Relaxed structures: Fe(110) on Ta2C(01−12) (anti-CdI2 structure)

The metal film is strained to fit the substrate, and the learned potential PET-MAD placed it. DFT then relaxed the substrate's upper half and the film's two nearest planes, with the rest of the film rigid.

The substrate's slab alone (10 C and 20 Ta atoms), relaxed in r2SCAN+rVV10:
30
Lattice="6.2056 0 0 0 7.2948 0 0 0 25.9898" pbc="T T F"
Ta 1.553 5.422 5.5
Ta 4.655 5.422 5.5
C 0.001 3.929 5.597
C 3.104 3.929 5.597
Ta 1.553 2.494 6.101
Ta 4.656 2.494 6.101
Ta 0.001 0.162 7.158
Ta 3.103 0.162 7.158
C 1.552 5.945 7.527
C 4.655 5.945 7.527
Ta 0.001 4.449 7.847
Ta 3.104 4.449 7.847
Ta 1.551 2.131 8.99
Ta 4.654 2.131 8.99
C 0 0.624 9.308
C 3.103 0.624 9.308
Ta 1.551 6.411 9.625
Ta 4.654 6.411 9.625
Ta 0.001 4.094 10.77
Ta 3.103 4.094 10.77
C 1.552 2.598 11.089
C 4.655 2.598 11.089
Ta 0.001 1.086 11.457
Ta 3.103 1.086 11.457
Ta 1.553 6.049 12.517
Ta 4.656 6.049 12.517
C 0.002 4.615 13.02
C 3.104 4.615 13.02
Ta 1.552 3.12 13.115
Ta 4.655 3.12 13.115

The strained film alone (32 Fe atoms), relaxed in r2SCAN+rVV10:
32
Lattice="6.2056 0 0 0 7.2948 0 0 0 25.9898" pbc="T T F"
Fe 2.993 0.9 15.377
Fe 0.666 1.812 15.378
Fe 4.545 2.724 15.378
Fe 2.217 3.635 15.377
Fe 6.096 4.547 15.378
Fe 3.769 5.459 15.378
Fe 1.442 6.371 15.378
Fe 5.32 7.283 15.377
Fe 1.055 0.443 17.384
Fe 4.934 1.355 17.384
Fe 2.607 2.267 17.384
Fe 0.279 3.179 17.384
Fe 4.158 4.091 17.384
Fe 1.831 5.002 17.384
Fe 5.709 5.914 17.384
Fe 3.382 6.826 17.384
Fe 2.986 0.894 19.414
Fe 0.659 1.806 19.414
Fe 4.537 2.718 19.414
Fe 2.21 3.63 19.414
Fe 6.088 4.542 19.414
Fe 3.761 5.453 19.414
Fe 1.434 6.365 19.414
Fe 5.313 7.277 19.414
Fe 1.046 0.438 21.433
Fe 4.925 1.35 21.433
Fe 2.598 2.262 21.433
Fe 0.271 3.174 21.433
Fe 4.149 4.086 21.433
Fe 1.822 4.997 21.433
Fe 5.701 5.909 21.433
Fe 3.373 6.821 21.433
